Relaxed structures from a DFT study of a vacancy of In next to interstitial H in InGaZnO4 (P2/m)

They can include metastable forms and reference structures, such as a clean host or a free molecule. Learned potentials proposed many of the starting structures, and made any amorphous part.

A periodic cell (Ga24HIn23O96Zn24, charge -1, net moment 1 μB), relaxed in HSE06:
168
Lattice="-9.4983 3.2922 -8.6329 -2.0037 -9.8765 8.6329 -7.7547 6.5843 8.6329" pbc="T T T"
O -11.445 4.94 -5.441
O -8.603 3.291 -5.317
In -10.5 0.006 -4.323
In -7.626 1.648 -4.312
In -10.505 3.313 -4.308
O -6.646 0.004 -3.31
O -12.408 3.292 -3.307
O -9.548 -1.637 -3.193
O -9.556 1.646 -3.193
Ga -9.549 -1.651 -1.255
Zn -12.467 0 -1.324
Zn -6.694 -0.003 -1.324
Ga -9.555 1.649 -1.253
Ga -3.8 1.634 -1.251
Zn -12.448 3.296 -1.307
Zn -6.705 3.287 -1.321
Ga -9.56 4.945 -1.255
Zn -12.441 6.588 -1.335
Ga -15.283 8.236 -1.272
O -10.445 -3.303 -1.069
O -10.459 3.293 -1.052
O -10.471 -0.003 -1.046
O -4.719 -0.006 -1.033
O -13.473 1.649 -0.957
O -7.711 -1.644 -0.923
O -7.717 1.637 -0.934
O -13.465 4.952 -0.944
O -9.542 -4.944 0.925
O -9.556 -1.645 0.918
O -9.555 1.637 0.919
O -3.782 1.642 0.921
O -15.288 4.946 0.925
O -9.54 4.926 0.941
O -15.29 8.239 0.939
O -12.529 -3.304 0.984
O -3.786 -1.632 0.956
O -12.57 -0.001 1.019
O -1.031 0.005 1.035
O -12.536 3.298 0.993
O -6.806 3.278 1.041
O -6.808 -3.283 1.076
O -6.803 0.001 1.063
O -12.549 6.582 1.062
Zn -10.598 -0.003 1.226
Zn -10.559 -6.583 1.33
Ga -7.707 -4.931 1.263
Zn -10.562 -3.299 1.323
Zn -4.812 -3.283 1.313
Ga -13.469 -1.66 1.26
Ga -7.719 -1.642 1.262
Ga -1.948 -1.636 1.254
Zn -4.813 0.004 1.327
Ga -7.721 1.64 1.264
Ga -13.471 1.655 1.271
Zn -10.566 3.289 1.326
Ga -13.448 4.933 1.26
Zn -16.303 6.593 1.326
O -13.546 -1.775 3.125
O -13.542 1.768 3.137
O -7.706 -4.951 3.197
O -7.745 -1.637 3.207
O -1.949 -1.633 3.2
O -7.745 1.641 3.207
O -13.445 4.931 3.196
O -7.691 4.937 3.195
O -13.45 8.233 3.199
O -10.593 -3.296 3.295
O -4.861 -3.289 3.315
O -10.627 0.002 3.268
O -4.867 0.002 3.316
O -16.374 3.33 3.294
O -10.591 3.293 3.301
O -4.884 3.252 3.281
O -16.349 6.589 3.315
O -10.598 6.583 3.309
H -11.555 0.002 3.548
In -15.349 -1.686 4.202
In -15.347 1.683 4.213
In -6.754 -6.59 4.332
In -9.646 -4.934 4.324
In -3.878 -4.937 4.32
In -6.76 -3.292 4.311
In -12.505 -3.203 4.318
In -3.885 -1.642 4.321
In -6.774 0.003 4.316
In -3.872 1.644 4.316
In -12.502 3.203 4.325
In -6.756 3.29 4.315
In -15.364 4.94 4.315
In -9.636 4.934 4.317
In -12.5 6.563 4.311
In -9.666 -1.667 4.386
In -9.664 1.67 4.392
O -8.66 -6.585 5.324
O -2.895 -6.588 5.321
O -14.423 -3.29 5.322
O -8.635 -3.32 5.331
O -2.903 -3.289 5.318
O -8.679 0.001 5.326
O -14.419 3.293 5.332
O -8.626 3.321 5.34
O -5.806 -8.242 5.438
O -11.567 -4.936 5.441
O -5.808 -4.943 5.44
O -5.823 -1.641 5.435
O -17.265 1.64 5.42
O -5.815 1.646 5.436
O -11.561 4.94 5.443
O -11.44 -1.806 5.509
O -14.592 -0.004 5.456
O -11.436 1.811 5.519
Zn -2.943 -6.593 7.321
Zn -8.7 -3.296 7.313
Zn -8.697 0.005 7.324
Zn -14.446 3.296 7.304
Zn -8.69 3.301 7.323
Zn -8.691 6.577 7.306
Ga -5.812 -4.945 7.389
Ga -11.535 -1.658 7.36
Ga -5.814 -1.642 7.387
Ga -17.287 1.641 7.366
Ga -11.534 1.663 7.37
Ga -5.802 1.656 7.381
Ga -11.562 4.933 7.376
Zn -14.389 0.002 7.472
O -6.725 -6.601 7.576
O -12.481 -3.298 7.646
O -6.722 -3.293 7.574
O -18.202 -0.002 7.565
O -12.429 0.001 7.613
O -6.72 0.015 7.577
O -6.702 3.309 7.585
O -3.966 -8.246 7.679
O -9.721 -4.939 7.704
O -3.97 -4.947 7.68
O -15.455 -1.641 7.721
O -15.451 1.647 7.723
O -12.483 3.305 7.655
O -9.722 4.938 7.711
O -9.689 -1.644 7.754
O -9.686 1.653 7.761
O -5.82 -4.946 9.516
O -5.818 -1.642 9.521
O -11.538 -1.65 9.593
O -11.54 1.655 9.591
O -8.794 -3.306 9.69
O -14.535 0.001 9.68
O -8.789 0.003 9.703
O -8.783 3.309 9.696
Ga -3.946 -8.227 9.891
Zn -6.823 -6.598 9.929
Ga -9.709 -4.945 9.884
Zn -12.563 -3.296 9.942
Zn -6.817 -3.294 9.926
Ga -15.457 -1.653 9.896
Ga -9.696 -1.648 9.877
Zn -6.815 0.011 9.941
Ga -9.696 1.654 9.878
Zn -12.531 0.001 9.97
O -9.688 -1.651 11.832
O -9.704 1.654 11.831
O -6.832 -3.292 11.925
O -12.608 -0.002 11.956
In -8.735 -3.295 12.947
In -11.624 -1.653 12.949
In -8.753 0.003 12.951
O -10.642 -3.299 13.95
O -7.765 -4.937 14.051

A periodic cell (Ga24HIn23O96Zn24, charge -2), relaxed in HSE06:
168
Lattice="-9.4983 3.2922 -8.6329 -2.0037 -9.8765 8.6329 -7.7547 6.5843 8.6329" pbc="T T T"
O -11.442 4.936 -5.443
O -8.609 3.287 -5.321
In -10.497 -0.001 -4.321
In -7.623 1.639 -4.333
In -10.505 3.315 -4.307
O -6.649 -0.001 -3.314
O -12.407 3.3 -3.307
O -9.547 -1.639 -3.185
O -9.55 1.642 -3.197
Ga -9.549 -1.648 -1.251
Zn -12.467 -0.001 -1.326
Zn -6.693 -0.001 -1.332
Ga -3.806 1.639 -1.265
Ga -9.551 1.651 -1.259
Zn -12.448 3.302 -1.308
Zn -6.698 3.287 -1.338
Ga -9.557 4.947 -1.264
Zn -12.443 6.593 -1.322
Ga -15.293 8.232 -1.266
O -10.454 3.293 -1.064
O -10.448 -3.292 -1.047
O -10.469 0.003 -1.045
O -4.719 -0.003 -1.033
O -13.47 1.651 -0.972
O -7.713 -1.636 -0.913
O -7.713 1.641 -0.934
O -13.474 4.953 -0.94
O -9.555 -4.941 0.943
O -9.556 -1.633 0.93
O -9.55 1.64 0.922
O -3.789 1.659 0.927
O -15.291 4.92 0.94
O -9.537 4.923 0.932
O -12.53 -3.311 0.961
O -3.787 -1.623 0.963
O -12.574 -0.001 1.01
O -1.043 0.005 1.036
O -12.526 3.302 0.969
O -6.795 3.283 1.048
O -15.305 8.23 0.962
O -6.804 -3.272 1.086
O -6.799 0.008 1.066
O -12.546 6.573 1.066
Ga -7.706 -4.937 1.233
Zn -10.605 0.004 1.234
Zn -10.566 -6.585 1.321
Zn -10.566 -3.293 1.317
Zn -4.81 -3.28 1.314
Ga -13.476 -1.666 1.251
Ga -7.718 -1.636 1.266
Ga -1.951 -1.637 1.258
Zn -4.81 0.016 1.33
Ga -7.715 1.647 1.265
Ga -13.473 1.66 1.265
Zn -10.565 3.291 1.327
Ga -13.448 4.928 1.26
Zn -16.304 6.577 1.323
O -13.556 -1.818 3.095
O -13.55 1.815 3.109
O -7.708 -4.94 3.188
O -7.742 -1.628 3.211
O -1.947 -1.636 3.204
O -7.739 1.649 3.207
O -13.442 4.93 3.195
O -7.705 4.939 3.189
O -13.452 8.223 3.188
O -10.594 -3.289 3.291
O -4.855 -3.282 3.316
O -10.636 0.009 3.276
O -4.861 0.018 3.319
O -16.351 3.279 3.335
O -10.589 3.294 3.299
O -4.859 3.302 3.316
O -16.349 6.567 3.316
O -10.597 6.579 3.303
H -11.562 0.009 3.568
In -6.755 -6.59 4.299
In -9.644 -4.934 4.309
In -3.876 -4.941 4.312
In -6.76 -3.293 4.308
In -12.508 -3.193 4.315
In -15.304 -1.601 4.293
In -3.883 -1.634 4.324
In -6.768 0.011 4.322
In -15.302 1.6 4.304
In -3.867 1.672 4.318
In -12.504 3.196 4.325
In -6.745 3.306 4.316
In -15.361 4.914 4.319
In -9.635 4.935 4.317
In -12.502 6.562 4.298
In -9.664 -1.665 4.386
In -9.658 1.675 4.392
O -8.66 -6.59 5.307
O -2.9 -6.588 5.32
O -14.404 -3.3 5.343
O -8.636 -3.32 5.328
O -2.901 -3.29 5.314
O -8.678 0.005 5.324
O -8.625 3.321 5.342
O -5.81 -8.243 5.424
O -11.562 -4.934 5.434
O -5.808 -4.946 5.427
O -5.82 -1.639 5.429
O -14.638 -0.003 5.403
O -17.325 1.651 5.449
O -5.815 1.652 5.438
O -14.4 3.305 5.356
O -11.56 4.944 5.442
O -11.428 -1.814 5.513
O -11.419 1.828 5.527
Zn -2.944 -6.597 7.319
Zn -8.707 -3.292 7.314
Zn -14.423 0.003 7.278
Zn -8.694 0.005 7.326
Zn -14.446 3.295 7.32
Zn -8.694 3.295 7.322
Zn -8.693 6.575 7.303
Ga -5.816 -4.945 7.381
Ga -11.544 -1.646 7.36
Ga -5.816 -1.643 7.388
Ga -17.294 1.642 7.373
Ga -11.541 1.657 7.373
Ga -5.808 1.65 7.383
Ga -11.563 4.933 7.371
O -6.727 -3.293 7.549
O -6.728 -6.602 7.556
O -12.476 -3.298 7.649
O -18.212 -0.004 7.599
O -12.443 0.006 7.632
O -6.722 0.013 7.558
O -6.711 3.296 7.613
O -3.975 -8.251 7.672
O -9.72 -4.948 7.693
O -3.97 -4.946 7.665
O -12.478 3.307 7.667
O -9.724 4.934 7.712
O -15.471 -1.654 7.761
O -9.693 -1.634 7.751
O -9.689 1.647 7.769
O -15.464 1.664 7.763
O -5.824 -4.942 9.483
O -5.819 -1.649 9.491
O -11.539 -1.65 9.592
O -11.537 1.657 9.603
O -8.805 -3.307 9.661
O -14.544 0.001 9.702
O -8.777 -0.001 9.712
O -8.79 3.307 9.704
Ga -3.952 -8.225 9.893
Ga -9.708 -4.945 9.885
Zn -12.561 -3.298 9.936
Zn -6.823 -3.296 9.935
Ga -15.458 -1.648 9.862
Ga -9.7 -1.648 9.877
Zn -12.558 0.001 9.932
Ga -9.695 1.647 9.882
Zn -6.812 -6.576 9.974
Zn -6.804 -0.015 9.994
O -9.699 -1.654 11.826
O -9.695 1.645 11.836
O -6.883 -3.292 11.894
O -12.603 -0.002 11.941
In -11.625 -1.652 12.938
In -8.731 -3.295 12.955
In -8.744 -0.013 12.958
O -10.651 -3.297 13.95
O -7.824 -4.949 14.078

A periodic cell (Ga24HIn23O96Zn24, charge -1, net moment 1 μB), relaxed in DD-r2SCAN (24.7% exact exchange):
168
Lattice="-9.4467 3.2725 -8.5453 -1.9887 -9.8174 8.5453 -7.7065 6.545 8.5453" pbc="T T T"
O -11.38 4.912 -5.39
O -8.555 3.271 -5.268
In -10.441 0.006 -4.279
In -7.584 1.638 -4.269
In -10.446 3.294 -4.266
O -6.61 0.004 -3.272
O -12.337 3.273 -3.271
O -9.494 -1.627 -3.159
O -9.502 1.637 -3.159
Zn -12.394 0 -1.302
Zn -6.654 -0.003 -1.301
Zn -12.375 3.277 -1.288
Zn -6.666 3.267 -1.3
Zn -12.368 6.55 -1.314
Ga -15.195 8.186 -1.251
Ga -9.497 -1.64 -1.237
Ga -9.504 1.638 -1.235
Ga -3.781 1.624 -1.232
Ga -9.508 4.916 -1.235
O -10.384 -3.284 -1.056
O -10.411 -0.003 -1.037
O -4.692 -0.007 -1.019
O -10.399 3.273 -1.038
O -7.669 -1.636 -0.913
O -13.398 1.64 -0.948
O -7.675 1.627 -0.925
O -13.389 4.923 -0.935
O -9.485 -4.915 0.914
O -9.501 -1.633 0.91
O -3.763 -1.622 0.946
O -9.5 1.625 0.911
O -3.759 1.632 0.911
O -15.198 4.916 0.915
O -9.483 4.897 0.931
O -15.199 8.19 0.929
O -12.456 -3.284 0.969
O -12.496 -0.001 0.998
O -6.763 0.001 1.047
O -1.025 0.005 1.02
O -12.463 3.278 0.978
O -6.768 3.259 1.025
O -12.477 6.542 1.048
O -6.769 -3.264 1.062
Ga -7.66 -4.903 1.244
Ga -13.388 -1.649 1.236
Ga -7.674 -1.632 1.241
Ga -1.935 -1.626 1.234
Zn -10.54 -0.003 1.214
Ga -13.39 1.643 1.248
Ga -7.675 1.631 1.243
Ga -13.368 4.902 1.239
Zn -10.499 -6.543 1.307
Zn -10.502 -3.279 1.3
Zn -4.787 -3.264 1.293
Zn -4.788 0.004 1.304
Zn -10.507 3.269 1.304
Zn -16.21 6.553 1.304
O -13.463 -1.76 3.089
O -13.459 1.753 3.101
O -7.661 -4.921 3.162
O -7.7 -1.627 3.17
O -1.936 -1.623 3.164
O -10.575 0.002 3.236
O -7.7 1.632 3.169
O -4.855 3.231 3.243
O -13.366 4.899 3.161
O -7.645 4.907 3.16
O -13.372 8.182 3.165
O -10.531 -3.277 3.256
O -4.832 -3.269 3.277
O -4.838 0.002 3.278
O -16.278 3.311 3.256
O -10.528 3.273 3.263
O -16.253 6.549 3.277
O -10.536 6.543 3.273
H -11.499 0.002 3.516
In -15.259 -1.677 4.155
In -15.256 1.673 4.166
In -6.714 -6.551 4.286
In -9.589 -4.904 4.281
In -3.854 -4.908 4.276
In -6.721 -3.272 4.266
In -12.431 -3.184 4.273
In -9.611 -1.655 4.338
In -3.861 -1.632 4.276
In -6.734 0.003 4.27
In -3.849 1.635 4.271
In -9.609 1.658 4.345
In -12.428 3.183 4.28
In -6.716 3.27 4.271
In -15.274 4.911 4.271
In -9.579 4.904 4.273
In -12.426 6.523 4.267
O -8.609 -6.545 5.274
O -2.876 -6.549 5.271
O -14.339 -3.27 5.27
O -8.585 -3.297 5.279
O -2.885 -3.269 5.267
O -8.627 0.001 5.273
O -14.335 3.272 5.281
O -8.576 3.299 5.289
O -5.771 -8.194 5.385
O -11.5 -4.904 5.389
O -5.774 -4.913 5.386
O -5.789 -1.631 5.382
O -14.5 -0.005 5.4
O -17.16 1.63 5.369
O -5.78 1.636 5.383
O -11.494 4.908 5.391
O -11.376 -1.792 5.456
O -11.372 1.797 5.467
Zn -8.647 -3.275 7.246
Zn -14.359 3.275 7.239
Zn -8.635 6.537 7.241
Zn -2.92 -6.555 7.254
Ga -5.779 -4.915 7.317
Ga -11.467 -1.647 7.296
Ga -5.781 -1.632 7.316
Zn -8.644 0.004 7.255
Ga -17.184 1.631 7.298
Ga -5.768 1.646 7.312
Ga -11.467 1.652 7.306
Zn -8.635 3.281 7.256
Ga -11.495 4.902 7.309
Zn -14.298 0.001 7.402
O -6.684 -6.561 7.502
O -6.681 -3.273 7.499
O -18.093 -0.002 7.491
O -12.354 0.001 7.544
O -6.679 0.015 7.503
O -6.66 3.289 7.511
O -3.941 -8.197 7.6
O -9.664 -4.909 7.625
O -3.947 -4.918 7.6
O -12.406 -3.278 7.572
O -15.362 -1.629 7.643
O -15.358 1.634 7.645
O -12.409 3.285 7.581
O -9.665 4.908 7.632
O -9.631 -1.634 7.675
O -9.628 1.643 7.681
O -5.781 -4.917 9.421
O -5.78 -1.633 9.426
O -11.465 -1.641 9.497
O -11.468 1.646 9.495
O -8.739 -3.287 9.588
O -14.446 0 9.586
O -8.736 0.002 9.603
O -8.728 3.289 9.594
Ga -3.918 -8.177 9.783
Zn -6.783 -6.559 9.818
Ga -9.648 -4.916 9.778
Zn -12.489 -3.277 9.835
Zn -6.775 -3.275 9.817
Ga -15.362 -1.643 9.789
Ga -9.634 -1.639 9.773
Zn -6.774 0.011 9.83
Ga -9.634 1.644 9.774
Zn -12.456 0 9.862
O -9.627 -1.642 11.711
O -9.643 1.643 11.71
O -6.789 -3.273 11.8
O -12.53 -0.003 11.833
In -8.679 -3.277 12.817
In -11.552 -1.644 12.819
In -8.696 0.002 12.821
O -10.575 -3.28 13.812
O -7.712 -4.908 13.911

A periodic cell (Ga24HIn23O96Zn24, charge -2), relaxed in DD-r2SCAN (24.7% exact exchange):
168
Lattice="-9.4467 3.2725 -8.5453 -1.9887 -9.8174 8.5453 -7.7065 6.545 8.5453" pbc="T T T"
O -11.376 4.909 -5.39
O -8.56 3.268 -5.268
In -10.437 0 -4.275
In -7.58 1.63 -4.287
In -10.445 3.297 -4.262
O -6.611 0 -3.274
O -12.336 3.282 -3.27
O -9.495 1.634 -3.161
O -9.492 -1.629 -3.149
Zn -12.393 0 -1.303
Zn -6.653 -0.001 -1.306
Zn -12.373 3.284 -1.287
Zn -6.658 3.269 -1.313
Zn -12.369 6.555 -1.299
Ga -9.496 -1.636 -1.231
Ga -9.498 1.641 -1.238
Ga -3.785 1.63 -1.242
Ga -9.504 4.919 -1.241
Ga -15.204 8.183 -1.244
O -10.386 -3.272 -1.031
O -10.408 0.003 -1.034
O -4.691 -0.003 -1.016
O -13.394 1.643 -0.963
O -10.392 3.274 -1.047
O -7.67 -1.626 -0.9
O -7.67 1.632 -0.921
O -13.397 4.925 -0.929
O -9.496 -4.911 0.936
O -12.456 -3.29 0.949
O -9.5 -1.619 0.924
O -9.494 1.628 0.916
O -3.764 1.65 0.918
O -15.2 4.891 0.933
O -9.479 4.893 0.925
O -3.763 -1.613 0.954
O -12.499 0 0.992
O -1.035 0.005 1.024
O -12.452 3.282 0.957
O -6.755 3.264 1.034
O -15.213 8.182 0.956
O -6.764 -3.252 1.075
O -6.758 0.009 1.052
O -12.472 6.534 1.056
Ga -7.658 -4.907 1.219
Ga -13.394 -1.654 1.23
Ga -7.671 -1.625 1.247
Ga -1.936 -1.627 1.241
Zn -10.546 0.005 1.224
Ga -13.392 1.65 1.244
Ga -7.668 1.638 1.245
Ga -13.366 4.898 1.243
Zn -10.504 -6.545 1.302
Zn -10.505 -3.272 1.297
Zn -4.783 -3.26 1.296
Zn -4.783 0.016 1.309
Zn -10.504 3.272 1.306
Zn -16.21 6.538 1.304
O -13.473 -1.804 3.061
O -13.467 1.801 3.075
O -7.661 -4.91 3.156
O -7.697 -1.616 3.176
O -1.933 -1.625 3.17
O -10.584 0.01 3.246
O -7.693 1.64 3.172
O -13.361 4.898 3.162
O -7.658 4.91 3.156
O -13.372 8.173 3.157
O -10.53 -3.269 3.255
O -4.825 -3.262 3.281
O -4.831 0.019 3.283
O -16.253 3.258 3.299
O -10.526 3.276 3.264
O -4.829 3.283 3.279
O -16.252 6.528 3.281
O -10.534 6.54 3.27
H -11.505 0.01 3.54
In -6.714 -6.55 4.259
In -9.587 -4.903 4.268
In -3.851 -4.911 4.27
In -6.719 -3.271 4.265
In -12.433 -3.172 4.273
In -9.608 -1.652 4.34
In -15.214 -1.592 4.252
In -3.858 -1.624 4.281
In -6.727 0.012 4.278
In -15.211 1.591 4.263
In -9.602 1.664 4.347
In -3.843 1.663 4.275
In -12.43 3.177 4.283
In -6.703 3.286 4.272
In -15.269 4.885 4.276
In -9.576 4.905 4.277
In -12.428 6.522 4.258
O -8.608 -6.549 5.259
O -2.879 -6.549 5.271
O -14.319 -3.281 5.293
O -8.585 -3.297 5.278
O -2.881 -3.269 5.265
O -8.624 0.006 5.274
O -14.314 3.287 5.308
O -8.572 3.3 5.292
O -5.774 -8.194 5.375
O -11.494 -4.902 5.384
O -5.773 -4.916 5.375
O -5.784 -1.627 5.377
O -14.546 -0.003 5.356
O -17.219 1.641 5.399
O -5.778 1.643 5.387
O -11.491 4.913 5.393
O -11.361 -1.799 5.463
O -11.352 1.815 5.478
Zn -8.653 -3.271 7.249
Zn -14.332 0.003 7.22
Zn -8.636 6.536 7.241
Zn -2.92 -6.558 7.252
Ga -5.781 -4.914 7.311
Ga -11.476 -1.634 7.298
Ga -5.781 -1.632 7.317
Zn -8.639 0.006 7.259
Ga -17.19 1.632 7.308
Ga -11.473 1.646 7.311
Ga -5.772 1.641 7.316
Zn -14.357 3.275 7.257
Zn -8.637 3.275 7.257
Ga -11.494 4.903 7.307
O -6.685 -6.562 7.484
O -6.685 -3.273 7.474
O -18.101 -0.004 7.527
O -6.68 0.014 7.487
O -6.668 3.276 7.542
O -3.949 -8.202 7.596
O -9.661 -4.917 7.616
O -3.945 -4.917 7.587
O -12.4 -3.277 7.577
O -12.366 0.006 7.567
O -12.402 3.287 7.596
O -9.665 4.904 7.635
O -15.377 -1.644 7.685
O -9.635 -1.623 7.674
O -9.63 1.638 7.692
O -15.37 1.653 7.686
O -5.784 -4.91 9.388
O -5.779 -1.64 9.396
O -11.465 -1.641 9.499
O -11.464 1.648 9.51
O -8.748 -3.286 9.562
O -14.455 0.001 9.604
O -8.721 -0.001 9.614
O -8.733 3.288 9.605
Ga -3.922 -8.174 9.786
Ga -9.645 -4.915 9.78
Zn -12.486 -3.278 9.832
Zn -6.78 -3.275 9.829
Ga -15.361 -1.638 9.761
Ga -9.636 -1.638 9.775
Zn -12.481 0.001 9.829
Ga -9.632 1.638 9.78
Zn -6.77 -6.535 9.864
Zn -6.761 -0.015 9.884
O -9.637 -1.644 11.707
O -9.632 1.635 11.716
O -6.838 -3.272 11.773
O -12.525 -0.002 11.82
In -8.674 -3.276 12.827
In -11.552 -1.642 12.81
In -8.686 -0.013 12.828
O -10.582 -3.278 13.815
O -7.771 -4.92 13.94

A periodic cell (Ga24HIn23O96Zn24, charge -1, net moment 1 μB), relaxed in r2SCAN:
168
Lattice="-9.5138 3.2959 -8.5977 -2.0024 -9.8877 8.5977 -7.7605 6.5918 8.5977" pbc="T T T"
O -11.459 4.951 -5.425
O -8.614 3.293 -5.321
In -10.513 0.005 -4.307
In -7.637 1.647 -4.307
In -10.52 3.319 -4.297
O -6.656 0.005 -3.295
O -12.423 3.302 -3.284
O -9.561 -1.638 -3.177
O -9.564 1.651 -3.181
Zn -12.485 -0.001 -1.314
Zn -6.701 0.004 -1.314
Zn -12.463 3.294 -1.296
Zn -6.706 3.291 -1.309
Zn -12.449 6.58 -1.301
Ga -15.323 8.241 -1.254
Ga -9.57 -1.645 -1.243
Ga -3.81 1.644 -1.238
Ga -9.57 1.65 -1.242
Ga -9.57 4.944 -1.243
O -10.473 -3.296 -1.046
O -10.494 0.003 -1.042
O -4.73 0.001 -1.024
O -13.488 1.65 -0.956
O -10.478 3.294 -1.042
O -7.726 -1.634 -0.913
O -7.725 1.644 -0.928
O -13.486 4.947 -0.924
O -9.552 -4.943 0.909
O -9.574 -1.636 0.916
O -3.792 -1.624 0.946
O -9.567 1.635 0.916
O -3.794 1.66 0.918
O -15.314 4.932 0.932
O -9.549 4.923 0.932
O -15.305 8.244 0.924
O -12.544 -3.302 0.973
O -6.812 -3.285 1.041
O -12.585 -0.002 1.007
O -6.802 0.005 1.048
O -1.032 0.009 1.023
O -12.545 3.292 0.983
O -6.797 3.282 1.034
O -12.56 6.588 1.029
Ga -7.712 -4.935 1.239
Ga -7.729 -1.636 1.241
Ga -1.948 -1.635 1.237
Zn -10.622 0.001 1.226
Ga -7.724 1.645 1.247
Ga -13.465 4.928 1.242
Zn -10.574 -6.589 1.296
Zn -10.581 -3.294 1.3
Zn -4.815 -3.282 1.291
Ga -13.491 -1.659 1.255
Zn -4.819 0.015 1.31
Ga -13.491 1.65 1.264
Zn -10.579 3.287 1.313
Zn -16.324 6.59 1.301
O -13.568 -1.777 3.115
O -13.564 1.773 3.126
O -7.706 -4.964 3.162
O -7.751 -1.641 3.182
O -1.949 -1.634 3.179
O -7.751 1.645 3.187
O -13.454 4.936 3.174
O -7.707 4.942 3.174
O -13.456 8.248 3.166
O -10.605 -3.299 3.266
O -4.865 -3.289 3.278
O -10.658 0.003 3.258
O -4.866 0.014 3.291
O -16.371 3.291 3.302
O -10.604 3.292 3.28
O -4.866 3.298 3.293
O -16.364 6.588 3.284
O -10.613 6.586 3.274
H -11.587 0.002 3.553
In -6.758 -6.597 4.318
In -9.656 -4.941 4.296
In -3.88 -4.943 4.287
In -6.764 -3.295 4.291
In -12.519 -3.202 4.301
In -15.34 -1.632 4.288
In -3.886 -1.637 4.299
In -6.776 0.005 4.296
In -15.34 1.631 4.296
In -3.872 1.663 4.3
In -12.516 3.201 4.312
In -6.757 3.299 4.297
In -15.38 4.932 4.293
In -9.645 4.936 4.299
In -12.513 6.568 4.292
In -9.676 -1.668 4.362
In -9.673 1.667 4.375
O -8.671 -6.594 5.303
O -2.905 -6.595 5.299
O -14.423 -3.304 5.335
O -8.644 -3.327 5.31
O -2.907 -3.292 5.297
O -8.683 -0.003 5.309
O -14.421 3.311 5.341
O -8.636 3.32 5.329
O -5.807 -8.253 5.413
O -11.575 -4.941 5.421
O -5.807 -4.948 5.41
O -5.823 -1.642 5.41
O -17.327 1.648 5.421
O -5.817 1.649 5.423
O -11.572 4.944 5.427
O -11.449 -1.806 5.496
O -14.594 -0.001 5.458
O -11.448 1.805 5.509
Zn -2.949 -6.595 7.291
Zn -8.705 -3.3 7.29
Ga -11.55 -1.659 7.344
Zn -8.697 0 7.301
Ga -17.326 1.647 7.346
Zn -14.454 3.315 7.301
Zn -8.699 3.299 7.302
Zn -8.705 6.588 7.281
Ga -5.819 -4.948 7.364
Ga -5.821 -1.649 7.364
Zn -14.436 0.002 7.355
Ga -5.814 1.647 7.362
Ga -11.55 1.661 7.355
Ga -11.574 4.944 7.357
O -6.735 -6.604 7.532
O -6.734 -3.298 7.53
O -6.73 0.008 7.547
O -3.971 -4.95 7.643
O -12.491 -3.309 7.632
O -18.238 -0.002 7.569
O -12.465 0 7.619
O -12.495 3.312 7.642
O -6.716 3.299 7.584
O -3.969 -8.251 7.652
O -9.724 -4.948 7.673
O -15.472 -1.649 7.678
O -9.694 -1.645 7.724
O -9.692 1.645 7.732
O -15.471 1.655 7.679
O -9.727 4.943 7.681
O -5.827 -4.948 9.462
O -11.547 -1.657 9.545
O -5.824 -1.656 9.47
O -11.548 1.658 9.547
O -8.791 -3.313 9.637
O -14.546 0.001 9.568
O -8.787 3.314 9.647
O -8.78 -0.001 9.665
Ga -3.948 -8.23 9.84
Ga -9.71 -4.954 9.834
Ga -15.466 -1.655 9.838
Ga -9.695 -1.653 9.826
Ga -9.695 1.651 9.827
Zn -6.82 -6.588 9.918
Zn -12.571 -3.307 9.886
Zn -6.82 -3.302 9.903
Zn -12.548 -0.001 9.892
Zn -6.811 -0.012 9.926
O -9.703 -1.657 11.772
O -9.706 1.652 11.774
O -6.845 -3.296 11.875
O -12.626 -0.003 11.87
In -8.742 -3.301 12.893
In -11.634 -1.656 12.882
In -8.753 -0.005 12.895
O -10.659 -3.301 13.9
O -7.809 -4.949 14.019
